Relaxed crystal structures

Cs3CrO4F (I4/mcm), relaxed in r2SCAN:
{"group": "I4/mcm", "cell": {"a": 7.97, "c": 12.419}, "sites": [["Cs", "4a", 0, 0, 0.25], ["Cs", "8h", 0.6836, 0.1836, 0], ["Cr", "4b", 0, 0.5, 0.25], ["F", "4c", 0, 0, 0], ["O", "16l", 0.1186, 0.6186, 0.1729]]}

Rb3CrO4F (I4/mcm), relaxed in r2SCAN:
{"group": "I4/mcm", "cell": {"a": 7.555, "c": 11.847}, "sites": [["Rb", "4a", 0, 0, 0.25], ["Rb", "8h", 0.6826, 0.1826, 0], ["Cr", "4b", 0, 0.5, 0.25], ["F", "4c", 0, 0, 0], ["O", "16l", 0.1247, 0.6247, 0.1689]]}

Cs3CrO4Cl (I4/mcm), relaxed in r2SCAN:
{"group": "I4/mcm", "cell": {"a": 8.554, "c": 13.023}, "sites": [["Cs", "4a", 0, 0, 0.25], ["Cs", "8h", 0.6565, 0.1565, 0], ["Cr", "4b", 0, 0.5, 0.25], ["Cl", "4c", 0, 0, 0], ["O", "16l", 0.1102, 0.6102, 0.1755]]}

CsCrO3F (P-1), relaxed in r2SCAN:
{"group": "P-1", "cell": {"a": 5.76, "b": 5.602, "c": 8.246, "alpha": 70.29, "beta": 69.2, "gamma": 88.02}, "sites": [["Cs", "2i", 0.3587, 0.6442, 0.2378], ["Cr", "2i", 0.1394, 0.8291, 0.7392], ["O", "2i", 0.1434, 0.2104, 0.1201], ["O", "2i", 0.1921, 0.6067, 0.6529], ["O", "2i", 0.33, 0.8318, 0.8404], ["F", "2i", 0.1838, 0.1236, 0.56]]}

CsKCrO4 (P3m1), relaxed in r2SCAN:
{"group": "P3m1", "cell": {"a": 6.21, "c": 8.183}, "sites": [["K", "1a", 0, 0, 0], ["Cs", "1a", 0, 0, 0.5002], ["Cs", "1b", "1/3", "2/3", 0.8334], ["K", "1c", "2/3", "1/3", 0.2008], ["Cr", "1b", "1/3", "2/3", 0.2754], ["Cr", "1c", "2/3", "1/3", 0.7222], ["O", "1b", "1/3", "2/3", 0.4735], ["O", "1c", "2/3", "1/3", 0.523], ["O", "3d", 0.1892, 0.8108, 0.2064], ["O", "3d", 0.8102, 0.1898, 0.7921]]}

Cs3CrO4F (I4/mcm), relaxed in PBE:
{"group": "I4/mcm", "cell": {"a": 8.152, "c": 12.567}, "sites": [["Cs", "4a", 0, 0, 0.25], ["Cs", "8h", 0.6866, 0.1866, 0], ["Cr", "4b", 0, 0.5, 0.25], ["F", "4c", 0, 0, 0], ["O", "16l", 0.1169, 0.6169, 0.173]]}
